Relaxed structures from a DFT study of AlMe2(OiPr) adsorbed on bare AlN(10-10)

They can include metastable forms and reference structures, such as a clean host or a free molecule. Learned potentials proposed many of the starting structures, and made any amorphous part.

A slab (Al89C5H13N88O), relaxed in r2SCAN+rVV10 with the first 88 atoms held:
196
Lattice="13.624 0 0 -4.8548 12.4616 0 0 0 33" pbc="T T F"
N 3.315 0.979 5
N 9.066 2.111 5
N 1.194 3.244 5
N 6.945 4.377 5
N -0.928 5.51 5
N 4.824 6.643 5
N 10.575 7.776 5
N 2.703 8.909 5
N 8.454 10.042 5
N 0.581 11.175 5
N 6.333 12.307 5
Al 12.464 1.041 5.201
Al 4.592 2.174 5.201
Al 10.343 3.307 5.201
Al 2.47 4.44 5.201
Al 8.222 5.573 5.201
Al 0.349 6.705 5.201
Al 6.101 7.838 5.201
Al -1.772 8.971 5.201
Al 3.979 10.104 5.201
Al -3.893 11.237 5.201
Al 1.858 12.37 5.201
N 0.442 0.414 5.84
Al 9.7 0.579 5.763
N 6.193 1.547 5.84
Al 1.828 1.712 5.763
N 11.944 2.68 5.84
Al 7.579 2.845 5.763
N 4.072 3.813 5.84
Al -0.294 3.978 5.763
N 9.823 4.946 5.84
Al 5.458 5.111 5.763
N 1.95 6.079 5.84
Al -2.415 6.244 5.763
N 7.702 7.212 5.84
Al 3.337 7.377 5.763
N -0.171 8.345 5.84
Al 9.088 8.509 5.763
N 5.581 9.477 5.84
Al 1.215 9.642 5.763
N -2.292 10.61 5.84
Al 6.967 10.775 5.763
N 3.459 11.743 5.84
Al -0.906 11.908 5.763
N 10.11 0.962 7.64
N 2.237 2.095 7.64
N 7.988 3.228 7.64
N 0.116 4.361 7.64
N 5.867 5.494 7.64
N -2.006 6.627 7.64
N 3.746 7.759 7.64
N 9.497 8.892 7.64
N 1.625 10.025 7.64
N 7.376 11.158 7.64
N -0.497 12.291 7.64
Al 5.735 1.119 7.68
Al 11.487 2.252 7.68
Al 3.614 3.384 7.68
Al 9.365 4.517 7.68
Al 1.493 5.65 7.68
Al 7.244 6.783 7.68
Al -0.628 7.916 7.68
Al 5.123 9.049 7.68
Al -2.75 10.182 7.68
Al 3.002 11.315 7.68
Al 8.753 12.447 7.68
N 7.236 0.398 8.535
Al 2.873 0.565 8.512
N 12.988 1.531 8.535
Al 8.625 1.698 8.512
N 5.115 2.664 8.535
Al 0.752 2.831 8.512
N 10.866 3.797 8.535
Al 6.503 3.964 8.512
N 2.994 4.929 8.535
Al -1.369 5.096 8.512
N 8.745 6.062 8.535
Al 4.382 6.229 8.512
N 0.872 7.195 8.535
Al 10.133 7.362 8.512
N 6.624 8.328 8.535
Al 2.261 8.495 8.512
N -1.249 9.461 8.535
Al 8.012 9.628 8.512
N 4.503 10.594 8.535
Al 0.14 10.761 8.512
N -3.37 11.727 8.535
Al 5.891 11.894 8.512
N 3.303 0.951 10.338
N 9.049 2.095 10.324
N 1.18 3.236 10.333
Al 10.439 3.386 10.344
N 6.917 4.359 10.328
N -0.945 5.495 10.318
Al 8.304 5.656 10.342
N 4.793 6.626 10.322
Al 0.452 6.785 10.316
N 10.559 7.761 10.32
Al 6.185 7.923 10.344
N 2.693 8.898 10.305
Al -1.682 9.069 10.318
N 8.45 10.029 10.325
Al 4.076 10.191 10.343
N 0.571 11.154 10.323
N 6.325 12.297 10.325
Al 1.949 12.455 10.344
Al 12.57 1.133 10.353
Al 4.679 2.267 10.353
Al 2.558 4.552 10.37
Al -3.783 11.327 10.356
Al 11.156 6.192 11.145
N -0.171 8.335 11.133
N 0.434 0.395 11.228
Al 9.671 0.546 11.175
N 6.163 1.524 11.223
Al 1.808 1.689 11.189
N 11.933 2.669 11.224
Al 7.542 2.812 11.177
N 4.038 3.8 11.234
Al -0.315 3.962 11.19
N 9.788 4.912 11.209
Al 5.416 5.089 11.184
N 7.678 7.188 11.216
Al 3.292 7.372 11.199
Al 9.054 8.479 11.175
N 5.569 9.46 11.208
Al 1.229 9.628 11.214
N -2.295 10.575 11.242
Al 6.943 10.748 11.177
N 3.44 11.727 11.207
Al -0.908 11.866 11.211
N 1.895 6.085 11.269
Al -0.611 7.911 12.858
N 10.131 0.981 13.014
N 2.257 2.116 13.037
N 7.994 3.233 13.02
N 5.871 5.504 13.03
N -1.995 6.629 12.965
N 3.744 7.768 12.979
N 9.525 8.905 13.023
N 1.658 10.013 13.009
N 7.413 11.179 13.019
Al 0.033 0.009 13.107
Al 5.751 1.132 13.097
Al 11.517 2.271 13.097
Al 3.622 3.439 13.118
N 0.136 4.422 13.05
Al 9.377 4.527 13.089
Al 7.261 6.8 13.094
Al 5.136 9.059 13.079
Al -2.7 10.187 13.103
Al 3.017 11.319 13.079
N -0.471 12.262 13.061
Al 1.49 5.771 13.178
Al -1.492 5 13.649
Al 10.029 7.254 13.629
Al 5.8 11.798 13.641
Al 2.795 0.473 13.675
Al 8.522 1.591 13.651
Al 0.661 2.764 13.668
Al 6.391 3.862 13.658
Al 4.276 6.172 13.671
Al 7.912 9.532 13.653
N 8.756 6.064 13.849
N 6.636 8.338 13.847
N -1.201 9.355 13.847
N 4.527 10.61 13.823
N 7.244 0.399 13.862
N -0.606 1.554 13.856
N 5.109 2.67 13.865
N 10.867 3.802 13.859
N 2.98 4.983 13.891
Al 0.152 10.688 13.851
N -3.329 11.721 13.875
N 0.764 7.363 13.997
Al 2.327 8.51 13.995
Al -0.275 8.482 15.291
O 0.394 10.207 15.619
H 5.265 0.439 15.861
H 3.945 7.947 15.902
C 2.991 8.498 15.871
H 3.236 9.476 16.286
H -1.741 6.689 16.401
H 1.983 11.151 16.526
H 2.337 7.975 16.579
C 0.922 10.982 16.731
C -1.16 7.551 16.756
C 0.199 12.315 16.759
H -0.88 12.156 16.861
H -1.857 8.191 17.304
H -0.448 7.149 17.484
H 5.392 0.447 17.611
H 1.247 9.248 17.982
C 0.745 10.214 18.021
H -0.315 10.057 18.231
H 1.175 10.783 18.846

A slab (Al89C5H13N88O), relaxed in r2SCAN+rVV10 with the first 88 atoms held:
196
Lattice="13.624 0 0 -4.8548 12.4616 0 0 0 33" pbc="T T F"
N 3.315 0.979 5
N 9.066 2.111 5
N 1.194 3.244 5
N 6.945 4.377 5
N -0.928 5.51 5
N 4.824 6.643 5
N 10.575 7.776 5
N 2.703 8.909 5
N 8.454 10.042 5
N 0.581 11.175 5
N 6.333 12.307 5
Al 12.464 1.041 5.201
Al 4.592 2.174 5.201
Al 10.343 3.307 5.201
Al 2.47 4.44 5.201
Al 8.222 5.573 5.201
Al 0.349 6.705 5.201
Al 6.101 7.838 5.201
Al -1.772 8.971 5.201
Al 3.979 10.104 5.201
Al -3.893 11.237 5.201
Al 1.858 12.37 5.201
N 0.442 0.414 5.84
Al 9.7 0.579 5.763
N 6.193 1.547 5.84
Al 1.828 1.712 5.763
N 11.944 2.68 5.84
Al 7.579 2.845 5.763
N 4.072 3.813 5.84
Al -0.294 3.978 5.763
N 9.823 4.946 5.84
Al 5.458 5.111 5.763
N 1.95 6.079 5.84
Al -2.415 6.244 5.763
N 7.702 7.212 5.84
Al 3.337 7.377 5.763
N -0.171 8.345 5.84
Al 9.088 8.509 5.763
N 5.581 9.477 5.84
Al 1.215 9.642 5.763
N -2.292 10.61 5.84
Al 6.967 10.775 5.763
N 3.459 11.743 5.84
Al -0.906 11.908 5.763
N 10.11 0.962 7.64
N 2.237 2.095 7.64
N 7.988 3.228 7.64
N 0.116 4.361 7.64
N 5.867 5.494 7.64
N -2.006 6.627 7.64
N 3.746 7.759 7.64
N 9.497 8.892 7.64
N 1.625 10.025 7.64
N 7.376 11.158 7.64
N -0.497 12.291 7.64
Al 5.735 1.119 7.68
Al 11.487 2.252 7.68
Al 3.614 3.384 7.68
Al 9.365 4.517 7.68
Al 1.493 5.65 7.68
Al 7.244 6.783 7.68
Al -0.628 7.916 7.68
Al 5.123 9.049 7.68
Al -2.75 10.182 7.68
Al 3.002 11.315 7.68
Al 8.753 12.447 7.68
N 7.236 0.398 8.535
Al 2.873 0.565 8.512
N 12.988 1.531 8.535
Al 8.625 1.698 8.512
N 5.115 2.664 8.535
Al 0.752 2.831 8.512
N 10.866 3.797 8.535
Al 6.503 3.964 8.512
N 2.994 4.929 8.535
Al -1.369 5.096 8.512
N 8.745 6.062 8.535
Al 4.382 6.229 8.512
N 0.872 7.195 8.535
Al 10.133 7.362 8.512
N 6.624 8.328 8.535
Al 2.261 8.495 8.512
N -1.249 9.461 8.535
Al 8.012 9.628 8.512
N 4.503 10.594 8.535
Al 0.14 10.761 8.512
N -3.37 11.727 8.535
Al 5.891 11.894 8.512
N 3.294 0.958 10.323
N 9.037 2.109 10.341
Al 4.687 2.252 10.345
N 1.163 3.225 10.326
N 6.931 4.366 10.31
Al 2.555 4.521 10.342
N -0.959 5.495 10.327
Al 8.324 5.646 10.311
N 4.807 6.628 10.312
Al 0.437 6.789 10.346
N 10.577 7.764 10.308
Al 6.183 7.93 10.312
N 2.701 8.894 10.328
Al -1.665 9.062 10.344
N 8.444 10.03 10.322
N 0.573 11.16 10.327
Al -3.796 11.331 10.344
N 6.313 12.285 10.337
Al 6.818 0.003 10.357
Al 12.553 1.135 10.353
Al 10.425 3.41 10.361
Al 4.091 10.19 10.366
Al 5.41 5.051 11.149
N 7.715 7.225 11.116
N 0.408 0.39 11.227
Al 9.668 0.564 11.191
N 6.176 1.534 11.222
Al 1.793 1.68 11.181
N 11.907 2.664 11.23
Al 7.534 2.845 11.228
N 4.034 3.777 11.201
Al -0.337 3.953 11.183
N 1.928 6.055 11.217
Al 11.168 6.237 11.21
Al 3.307 7.342 11.174
N -0.181 8.324 11.211
Al 9.115 8.502 11.181
Al 1.194 9.614 11.181
N -2.314 10.592 11.211
Al 6.952 10.742 11.188
N 3.453 11.719 11.233
Al -0.932 11.879 11.182
N 9.775 4.947 11.253
N 5.587 9.429 11.272
Al 7.269 6.782 12.82
N 5.878 5.53 12.91
N 10.118 0.983 13.039
N 2.246 2.105 13.017
N 0.119 4.369 13.026
N -2.018 6.641 13.009
N 3.774 7.768 13.036
N 9.521 8.883 13.009
N 1.666 10.041 13.023
N -0.467 12.325 13.015
Al 5.768 1.183 13.104
Al 11.495 2.295 13.114
N 7.972 3.293 13.075
Al 3.652 3.391 13.085
Al 9.364 4.576 13.131
Al 1.511 5.662 13.094
Al -0.616 7.929 13.085
Al -2.725 10.198 13.089
N 7.389 11.121 13.052
Al 3.047 11.339 13.115
Al -4.847 12.458 13.106
Al 5.164 9.032 13.152
Al 4.285 6.103 13.609
Al 0.059 10.683 13.64
Al 2.781 0.469 13.657
Al 8.514 1.643 13.673
Al 0.642 2.727 13.655
Al -1.477 5.029 13.665
Al 2.157 8.393 13.658
Al 7.954 9.49 13.67
Al 5.797 11.806 13.673
N 3.004 4.926 13.845
N 0.881 7.199 13.849
N -1.213 9.491 13.811
N 7.258 0.418 13.863
N 12.982 1.532 13.86
N 5.137 2.706 13.866
N 10.857 3.837 13.885
Al 6.398 3.989 13.888
N 8.666 6.162 13.906
N 4.545 10.581 13.891
N -3.353 11.735 13.86
Al 10.156 7.366 13.994
N 6.709 8.172 13.989
Al 7.499 6.669 15.299
O 6.608 5.018 15.462
C -2.947 7.657 15.877
H -1.857 7.755 15.916
H 6.702 2.362 16.117
H 4.47 3.634 16.31
H -3.327 8.579 16.329
H 10.393 6.836 16.544
H 8.213 3.218 16.566
C 7.156 3.076 16.813
C 6.42 4.401 16.782
H 4.452 5.248 17.043
H 7.984 8.498 17.011
C 4.939 4.271 17.063
C 7.607 7.474 17.066
H 6.876 5.084 17.502
H 6.601 7.534 17.499
H 7.103 2.64 17.812
H 8.243 6.946 17.778
H 4.784 3.834 18.052

A slab (Al89C5H13N88O), relaxed in r2SCAN+rVV10 with the first 88 atoms held:
196
Lattice="13.624 0 0 -4.8548 12.4616 0 0 0 33" pbc="T T F"
N 3.315 0.979 5
N 9.066 2.111 5
N 1.194 3.244 5
N 6.945 4.377 5
N -0.928 5.51 5
N 4.824 6.643 5
N 10.575 7.776 5
N 2.703 8.909 5
N 8.454 10.042 5
N 0.581 11.175 5
N 6.333 12.307 5
Al 12.464 1.041 5.201
Al 4.592 2.174 5.201
Al 10.343 3.307 5.201
Al 2.47 4.44 5.201
Al 8.222 5.573 5.201
Al 0.349 6.705 5.201
Al 6.101 7.838 5.201
Al -1.772 8.971 5.201
Al 3.979 10.104 5.201
Al -3.893 11.237 5.201
Al 1.858 12.37 5.201
N 0.442 0.414 5.84
Al 9.7 0.579 5.763
N 6.193 1.547 5.84
Al 1.828 1.712 5.763
N 11.944 2.68 5.84
Al 7.579 2.845 5.763
N 4.072 3.813 5.84
Al -0.294 3.978 5.763
N 9.823 4.946 5.84
Al 5.458 5.111 5.763
N 1.95 6.079 5.84
Al -2.415 6.244 5.763
N 7.702 7.212 5.84
Al 3.337 7.377 5.763
N -0.171 8.345 5.84
Al 9.088 8.509 5.763
N 5.581 9.477 5.84
Al 1.215 9.642 5.763
N -2.292 10.61 5.84
Al 6.967 10.775 5.763
N 3.459 11.743 5.84
Al -0.906 11.908 5.763
N 10.11 0.962 7.64
N 2.237 2.095 7.64
N 7.988 3.228 7.64
N 0.116 4.361 7.64
N 5.867 5.494 7.64
N -2.006 6.627 7.64
N 3.746 7.759 7.64
N 9.497 8.892 7.64
N 1.625 10.025 7.64
N 7.376 11.158 7.64
N -0.497 12.291 7.64
Al 5.735 1.119 7.68
Al 11.487 2.252 7.68
Al 3.614 3.384 7.68
Al 9.365 4.517 7.68
Al 1.493 5.65 7.68
Al 7.244 6.783 7.68
Al -0.628 7.916 7.68
Al 5.123 9.049 7.68
Al -2.75 10.182 7.68
Al 3.002 11.315 7.68
Al 8.753 12.447 7.68
N 7.236 0.398 8.535
Al 2.873 0.565 8.512
N 12.988 1.531 8.535
Al 8.625 1.698 8.512
N 5.115 2.664 8.535
Al 0.752 2.831 8.512
N 10.866 3.797 8.535
Al 6.503 3.964 8.512
N 2.994 4.929 8.535
Al -1.369 5.096 8.512
N 8.745 6.062 8.535
Al 4.382 6.229 8.512
N 0.872 7.195 8.535
Al 10.133 7.362 8.512
N 6.624 8.328 8.535
Al 2.261 8.495 8.512
N -1.249 9.461 8.535
Al 8.012 9.628 8.512
N 4.503 10.594 8.535
Al 0.14 10.761 8.512
N -3.37 11.727 8.535
Al 5.891 11.894 8.512
N 3.308 0.968 10.325
Al 12.556 1.126 10.344
N 9.055 2.083 10.339
N 1.176 3.227 10.324
N 6.932 4.369 10.333
Al 2.566 4.519 10.344
N -0.955 5.492 10.328
N 4.807 6.628 10.318
Al 0.431 6.788 10.342
N 10.544 7.759 10.322
Al 6.204 7.918 10.316
N 2.687 8.893 10.32
Al -1.687 9.056 10.344
N 8.444 10.031 10.306
Al 4.07 10.201 10.318
N 0.577 11.162 10.325
Al -3.797 11.323 10.343
N 6.322 12.287 10.323
Al 4.698 2.265 10.353
Al 10.431 3.399 10.353
Al 8.309 5.685 10.369
Al 1.969 12.46 10.357
Al 3.283 7.325 11.145
N 5.581 9.469 11.133
N 0.422 0.398 11.207
Al 9.698 0.537 11.212
N 6.186 1.528 11.227
Al 1.798 1.679 11.174
N 11.915 2.657 11.223
Al 7.56 2.821 11.189
N 4.061 3.801 11.224
Al -0.331 3.944 11.177
N 9.79 4.933 11.233
Al 5.437 5.095 11.189
N 1.915 6.045 11.209
Al 11.167 6.222 11.184
N -0.195 8.321 11.216
Al 9.044 8.506 11.2
Al 1.181 9.612 11.175
N -2.304 10.593 11.208
Al 6.98 10.762 11.215
N 3.457 11.707 11.242
Al -0.929 11.88 11.177
N 7.647 7.218 11.269
Al 5.14 9.044 12.857
N 2.26 2.115 13.014
N 8.009 3.248 13.037
N 0.121 4.367 13.019
N 5.887 5.554 13.049
N -2.002 6.638 13.03
N 3.756 7.762 12.965
N 9.496 8.902 12.98
N 1.653 10.038 13.023
N 7.409 11.146 13.011
N -0.459 12.312 13.019
N 10.136 0.932 13.063
Al 5.785 1.142 13.107
Al 11.503 2.265 13.096
Al 3.645 3.405 13.097
Al 9.374 4.571 13.117
Al 1.505 5.66 13.088
Al -0.612 7.933 13.094
Al -2.736 10.192 13.079
Al 3.053 11.319 13.104
Al 8.769 12.452 13.079
Al 7.241 6.901 13.176
Al 2.784 0.471 13.64
Al 0.65 2.725 13.65
Al 4.26 6.133 13.648
Al 2.157 8.387 13.628
Al 8.547 1.606 13.675
Al 6.413 3.897 13.668
Al -1.481 4.996 13.657
Al 10.026 7.305 13.671
Al 0.04 10.665 13.653
N 0.883 7.197 13.849
N -1.237 9.471 13.847
N 4.551 10.487 13.848
N -3.344 11.745 13.822
N 7.278 0.392 13.875
N 12.996 1.532 13.86
N 5.145 2.687 13.856
N 10.862 3.803 13.864
N 2.994 4.935 13.859
N 8.731 6.115 13.889
Al 5.903 11.821 13.856
N 6.515 8.493 13.995
Al 8.075 9.64 13.993
Al 5.477 9.609 15.29
O 6.14 11.335 15.626
H 11.153 1.559 15.85
H 9.585 8.932 15.934
C 8.73 9.625 15.871
H 9.127 10.578 16.223
H 4.003 7.814 16.381
H 8.02 9.249 16.616
H 7.762 12.189 16.564
C 4.591 8.667 16.748
C 6.689 12.087 16.744
H 9.811 0.899 16.841
C 10.897 0.997 16.75
H 3.899 9.302 17.309
H 5.302 8.249 17.467
H 11.257 1.577 17.602
H 6.878 10.347 18.022
C 6.435 11.342 18.036
H 5.363 11.251 18.22
H 6.878 11.894 18.866

The free adsorbate (AlC5H13O), relaxed in r2SCAN+rVV10:
20
AlC5H13O
Al -1.198 -0.444 -0.405
C -2.974 -0.209 -1.152
H -3.746 -0.362 -0.391
H -3.181 -0.938 -1.94
H -3.119 0.788 -1.571
C -0.536 -2.157 0.252
H -1.347 -2.855 0.474
H 0.075 -2.061 1.153
H 0.097 -2.64 -0.5
C 2.119 0.414 -0.562
C 1.061 1.319 0.051
C 1.136 1.326 1.57
O -0.232 0.948 -0.376
H 2.001 -0.61 -0.198
H 3.124 0.754 -0.302
H 2.031 0.409 -1.65
H 1.23 2.343 -0.309
H 0.357 1.967 1.985
H 0.997 0.314 1.959
H 2.105 1.693 1.914
